Relaxed structures from a DFT study of atomic O adsorbed on Ir(211) precovered with 3.7 O per nm²

They can include metastable forms and reference structures, such as a clean host or a free molecule. Learned potentials proposed many of the starting structures, and made any amorphous part.

A slab (Ir72O5), relaxed in rev-vdW-DF2 with the first 36 atoms held:
77
Lattice="10.5678 0 0 -2.1136 10.3543 0 0 0 22.5" pbc="T T F"
Ir 9.511 0.863 6
Ir 7.397 2.589 6
Ir 5.284 4.314 6
Ir 3.17 6.04 6
Ir 1.057 7.766 6
Ir -1.057 9.492 6
Ir 3.523 0 6.788
Ir 1.409 1.726 6.788
Ir -0.705 3.451 6.788
Ir 7.75 5.177 6.788
Ir 5.636 6.903 6.788
Ir 3.523 8.629 6.788
Ir 5.988 0.863 7.575
Ir 3.875 2.589 7.575
Ir 1.761 4.314 7.575
Ir -0.352 6.04 7.575
Ir 8.102 7.766 7.575
Ir 5.988 9.492 7.575
Ir 0 0 8.363
Ir 8.454 1.726 8.363
Ir 6.341 3.451 8.363
Ir 4.227 5.177 8.363
Ir 2.114 6.903 8.363
Ir 0 8.629 8.363
Ir 2.466 0.863 9.151
Ir 0.352 2.589 9.151
Ir 8.806 4.314 9.151
Ir 6.693 6.04 9.151
Ir 4.579 7.766 9.151
Ir 2.466 9.492 9.151
Ir 7.045 0 9.938
Ir 4.932 1.726 9.938
Ir 2.818 3.451 9.938
Ir 0.705 5.177 9.938
Ir -1.409 6.903 9.938
Ir 7.045 8.629 9.938
Ir 9.5 0.83 10.712
Ir 7.384 2.574 10.7
Ir 5.268 4.296 10.698
Ir 3.161 6.02 10.715
Ir 1.044 7.749 10.698
Ir -1.082 9.478 10.723
Ir 1.401 1.724 11.437
Ir 9.853 3.423 11.476
Ir 7.734 5.16 11.463
Ir 5.623 6.878 11.464
Ir 3.506 8.607 11.474
Ir 1.381 10.343 11.491
Ir 6.002 0.875 12.247
Ir 3.886 2.594 12.287
Ir 1.751 4.33 12.286
Ir -0.352 6.042 12.289
Ir 8.122 7.767 12.288
Ir 6.007 9.503 12.298
Ir 8.434 1.743 13.093
Ir 6.344 3.47 13.117
Ir 4.246 5.182 13.102
Ir 2.126 6.898 13.109
Ir 0.02 8.61 13.09
Ir 8.451 10.353 13.163
Ir 0.317 2.599 13.805
Ir 8.785 4.285 13.763
Ir 6.687 5.999 13.768
Ir 4.585 7.793 13.782
Ir 2.44 9.456 13.769
Ir 2.517 0.884 13.85
Ir 4.866 1.756 14.604
Ir 2.887 3.445 14.59
Ir -1.372 6.852 14.646
Ir 6.932 8.583 14.592
Ir 4.974 10.264 14.619
Ir 0.655 5.211 14.657
O 0.762 0.893 14.88
O 6.19 1.101 15.813
O 2.066 4.497 15.895
O 8.185 8.061 15.879
O -0.219 6.205 16.067

A slab (Ir72O5), relaxed in rev-vdW-DF2 with the first 36 atoms held:
77
Lattice="10.5678 0 0 -2.1136 10.3543 0 0 0 22.5" pbc="T T F"
Ir 9.511 0.863 6
Ir 7.397 2.589 6
Ir 5.284 4.314 6
Ir 3.17 6.04 6
Ir 1.057 7.766 6
Ir -1.057 9.492 6
Ir 3.523 0 6.788
Ir 1.409 1.726 6.788
Ir -0.705 3.451 6.788
Ir 7.75 5.177 6.788
Ir 5.636 6.903 6.788
Ir 3.523 8.629 6.788
Ir 5.988 0.863 7.575
Ir 3.875 2.589 7.575
Ir 1.761 4.314 7.575
Ir -0.352 6.04 7.575
Ir 8.102 7.766 7.575
Ir 5.988 9.492 7.575
Ir 0 0 8.363
Ir 8.454 1.726 8.363
Ir 6.341 3.451 8.363
Ir 4.227 5.177 8.363
Ir 2.114 6.903 8.363
Ir 0 8.629 8.363
Ir 2.466 0.863 9.151
Ir 0.352 2.589 9.151
Ir 8.806 4.314 9.151
Ir 6.693 6.04 9.151
Ir 4.579 7.766 9.151
Ir 2.466 9.492 9.151
Ir 7.045 0 9.938
Ir 4.932 1.726 9.938
Ir 2.818 3.451 9.938
Ir 0.705 5.177 9.938
Ir -1.409 6.903 9.938
Ir 7.045 8.629 9.938
Ir 9.498 0.846 10.714
Ir 7.384 2.569 10.707
Ir 5.265 4.296 10.711
Ir 3.154 6.015 10.701
Ir 1.04 7.753 10.717
Ir -1.071 9.47 10.708
Ir 1.402 10.347 11.447
Ir 1.389 1.706 11.464
Ir 9.835 3.441 11.49
Ir 7.736 5.155 11.472
Ir 5.631 6.875 11.485
Ir 3.506 8.603 11.461
Ir -0.343 6.048 12.248
Ir 5.983 0.856 12.287
Ir 3.891 2.583 12.276
Ir 1.777 4.338 12.299
Ir 8.114 7.78 12.279
Ir 5.986 9.518 12.277
Ir 0.018 -0.001 13.109
Ir 8.47 1.732 13.114
Ir 6.312 3.438 13.08
Ir 4.237 5.199 13.101
Ir 2.134 6.919 13.107
Ir -0.006 8.635 13.154
Ir 2.452 0.822 13.759
Ir 0.365 2.636 13.779
Ir 8.763 4.256 13.848
Ir 6.689 6.058 13.835
Ir 4.56 7.754 13.763
Ir 2.432 9.459 13.759
Ir 2.754 3.409 14.574
Ir 0.799 5.089 14.622
Ir 9.093 7.008 14.6
Ir 7.038 8.62 14.579
Ir 6.999 0.035 14.652
Ir 4.963 1.685 14.65
O 7.882 5.34 15.318
O -0.021 6.356 15.727
O 3.95 2.869 15.908
O 6.239 9.64 15.923
O 6.094 1.004 16.063

A slab (Ir72O5), relaxed in rev-vdW-DF2 with the first 36 atoms held:
77
Lattice="10.5678 0 0 -2.1136 10.3543 0 0 0 22.5" pbc="T T F"
Ir 9.511 0.863 6
Ir 7.397 2.589 6
Ir 5.284 4.314 6
Ir 3.17 6.04 6
Ir 1.057 7.766 6
Ir -1.057 9.492 6
Ir 3.523 0 6.788
Ir 1.409 1.726 6.788
Ir -0.705 3.451 6.788
Ir 7.75 5.177 6.788
Ir 5.636 6.903 6.788
Ir 3.523 8.629 6.788
Ir 5.988 0.863 7.575
Ir 3.875 2.589 7.575
Ir 1.761 4.314 7.575
Ir -0.352 6.04 7.575
Ir 8.102 7.766 7.575
Ir 5.988 9.492 7.575
Ir 0 0 8.363
Ir 8.454 1.726 8.363
Ir 6.341 3.451 8.363
Ir 4.227 5.177 8.363
Ir 2.114 6.903 8.363
Ir 0 8.629 8.363
Ir 2.466 0.863 9.151
Ir 0.352 2.589 9.151
Ir 8.806 4.314 9.151
Ir 6.693 6.04 9.151
Ir 4.579 7.766 9.151
Ir 2.466 9.492 9.151
Ir 7.045 0 9.938
Ir 4.932 1.726 9.938
Ir 2.818 3.451 9.938
Ir 0.705 5.177 9.938
Ir -1.409 6.903 9.938
Ir 7.045 8.629 9.938
Ir 9.495 0.843 10.714
Ir 7.379 2.566 10.704
Ir 5.264 4.297 10.711
Ir 3.149 6.014 10.701
Ir 1.043 7.743 10.711
Ir -1.076 9.469 10.704
Ir 1.394 1.704 11.47
Ir 9.845 3.433 11.47
Ir 7.733 5.158 11.465
Ir 5.619 6.889 11.462
Ir 3.512 8.609 11.462
Ir 1.394 10.334 11.465
Ir 5.995 0.867 12.292
Ir 3.892 2.598 12.285
Ir 1.78 4.337 12.286
Ir -0.347 6.058 12.286
Ir 8.104 7.773 12.292
Ir 6.002 9.508 12.304
Ir 0.007 0.011 13.105
Ir 8.464 1.735 13.105
Ir 6.346 3.462 13.111
Ir 4.235 5.208 13.108
Ir 2.143 6.917 13.108
Ir 0.009 8.636 13.111
Ir 2.461 0.834 13.766
Ir 0.384 2.628 13.78
Ir 8.779 4.304 13.766
Ir 6.681 6.016 13.762
Ir 4.583 7.771 13.771
Ir 2.445 9.475 13.762
Ir 4.965 1.684 14.633
Ir 2.731 3.457 14.595
Ir 0.73 5.093 14.595
Ir 9.111 6.928 14.633
Ir 6.992 0.024 14.654
Ir 7.079 8.582 14.653
O 3.971 2.909 15.877
O -0.057 6.2 15.875
O 6.17 9.714 15.925
O 6.081 1.01 16.059
O 8.227 7.886 16.059

A slab (Ir72O5), relaxed in rev-vdW-DF2 with the first 36 atoms held:
77
Lattice="10.5678 0 0 -2.1136 10.3543 0 0 0 22.5" pbc="T T F"
Ir 9.511 0.863 6
Ir 7.397 2.589 6
Ir 5.284 4.314 6
Ir 3.17 6.04 6
Ir 1.057 7.766 6
Ir -1.057 9.492 6
Ir 3.523 0 6.788
Ir 1.409 1.726 6.788
Ir -0.705 3.451 6.788
Ir 7.75 5.177 6.788
Ir 5.636 6.903 6.788
Ir 3.523 8.629 6.788
Ir 5.988 0.863 7.575
Ir 3.875 2.589 7.575
Ir 1.761 4.314 7.575
Ir -0.352 6.04 7.575
Ir 8.102 7.766 7.575
Ir 5.988 9.492 7.575
Ir 0 0 8.363
Ir 8.454 1.726 8.363
Ir 6.341 3.451 8.363
Ir 4.227 5.177 8.363
Ir 2.114 6.903 8.363
Ir 0 8.629 8.363
Ir 2.466 0.863 9.151
Ir 0.352 2.589 9.151
Ir 8.806 4.314 9.151
Ir 6.693 6.04 9.151
Ir 4.579 7.766 9.151
Ir 2.466 9.492 9.151
Ir 7.045 0 9.938
Ir 4.932 1.726 9.938
Ir 2.818 3.451 9.938
Ir 0.705 5.177 9.938
Ir -1.409 6.903 9.938
Ir 7.045 8.629 9.938
Ir 9.5 0.847 10.705
Ir 7.382 2.574 10.703
Ir 5.256 4.293 10.713
Ir 3.162 6.013 10.719
Ir 1.038 7.745 10.694
Ir -1.066 9.476 10.712
Ir 5.632 6.898 11.432
Ir 1.393 1.702 11.471
Ir 9.846 3.432 11.476
Ir 7.72 5.166 11.479
Ir 3.513 8.6 11.476
Ir 1.402 10.333 11.467
Ir 6.012 0.872 12.283
Ir 3.882 2.609 12.302
Ir 1.77 4.326 12.259
Ir -0.336 6.06 12.291
Ir 8.097 7.78 12.282
Ir 5.978 9.486 12.294
Ir 0.009 -0.001 13.108
Ir 8.455 1.737 13.106
Ir 6.369 3.44 13.082
Ir 2.086 6.933 13.097
Ir 0.019 8.642 13.1
Ir 4.224 5.162 13.183
Ir 2.48 0.876 13.779
Ir 0.316 2.551 13.767
Ir 8.834 4.354 13.782
Ir 6.675 6.014 13.802
Ir 4.547 7.747 13.802
Ir 2.473 9.459 13.768
Ir 4.84 1.703 14.592
Ir 2.833 3.319 14.624
Ir 0.609 5.212 14.617
Ir 9.159 6.836 14.586
Ir 7.063 8.743 14.654
Ir 4.988 10.313 14.651
O 4.939 6.073 14.91
O 1.927 4.524 15.802
O 6.097 1.192 15.875
O 8.437 7.956 15.894
O 6.123 9.662 16.079

A slab (Ir72O5), relaxed in rev-vdW-DF2 with the first 36 atoms held:
77
Lattice="10.5678 0 0 -2.1136 10.3543 0 0 0 22.5" pbc="T T F"
Ir 9.511 0.863 6
Ir 7.397 2.589 6
Ir 5.284 4.314 6
Ir 3.17 6.04 6
Ir 1.057 7.766 6
Ir -1.057 9.492 6
Ir 3.523 0 6.788
Ir 1.409 1.726 6.788
Ir -0.705 3.451 6.788
Ir 7.75 5.177 6.788
Ir 5.636 6.903 6.788
Ir 3.523 8.629 6.788
Ir 5.988 0.863 7.575
Ir 3.875 2.589 7.575
Ir 1.761 4.314 7.575
Ir -0.352 6.04 7.575
Ir 8.102 7.766 7.575
Ir 5.988 9.492 7.575
Ir 0 0 8.363
Ir 8.454 1.726 8.363
Ir 6.341 3.451 8.363
Ir 4.227 5.177 8.363
Ir 2.114 6.903 8.363
Ir 0 8.629 8.363
Ir 2.466 0.863 9.151
Ir 0.352 2.589 9.151
Ir 8.806 4.314 9.151
Ir 6.693 6.04 9.151
Ir 4.579 7.766 9.151
Ir 2.466 9.492 9.151
Ir 7.045 0 9.938
Ir 4.932 1.726 9.938
Ir 2.818 3.451 9.938
Ir 0.705 5.177 9.938
Ir -1.409 6.903 9.938
Ir 7.045 8.629 9.938
Ir 9.506 0.832 10.721
Ir 7.379 2.574 10.7
Ir 5.271 4.296 10.703
Ir 3.161 6.018 10.715
Ir 1.041 7.751 10.7
Ir -1.082 9.474 10.716
Ir 1.402 1.722 11.44
Ir 9.855 3.425 11.48
Ir 7.733 5.158 11.467
Ir 5.619 6.88 11.468
Ir 3.51 8.608 11.469
Ir 1.38 10.343 11.486
Ir 6.003 0.863 12.264
Ir 3.885 2.608 12.282
Ir 1.75 4.322 12.288
Ir -0.34 6.045 12.27
Ir 8.111 7.798 12.291
Ir 5.991 9.503 12.283
Ir 8.425 1.745 13.098
Ir 6.336 3.474 13.105
Ir 4.252 5.181 13.108
Ir 2.123 6.906 13.118
Ir 0.017 8.617 13.086
Ir -2.098 10.34 13.172
Ir 2.527 0.903 13.849
Ir 0.317 2.596 13.808
Ir 8.795 4.272 13.764
Ir 6.73 6.064 13.785
Ir 4.541 7.75 13.769
Ir 2.458 9.451 13.767
Ir 7.009 0.014 14.643
Ir 4.89 1.707 14.586
Ir 2.911 3.448 14.617
Ir 0.649 5.204 14.649
Ir 9.085 6.881 14.599
Ir 7.026 8.517 14.614
O 0.757 0.899 14.883
O 2.067 4.523 15.888
O 6.232 9.609 15.915
O 6.063 1.17 15.96
O -0.312 6.326 15.97
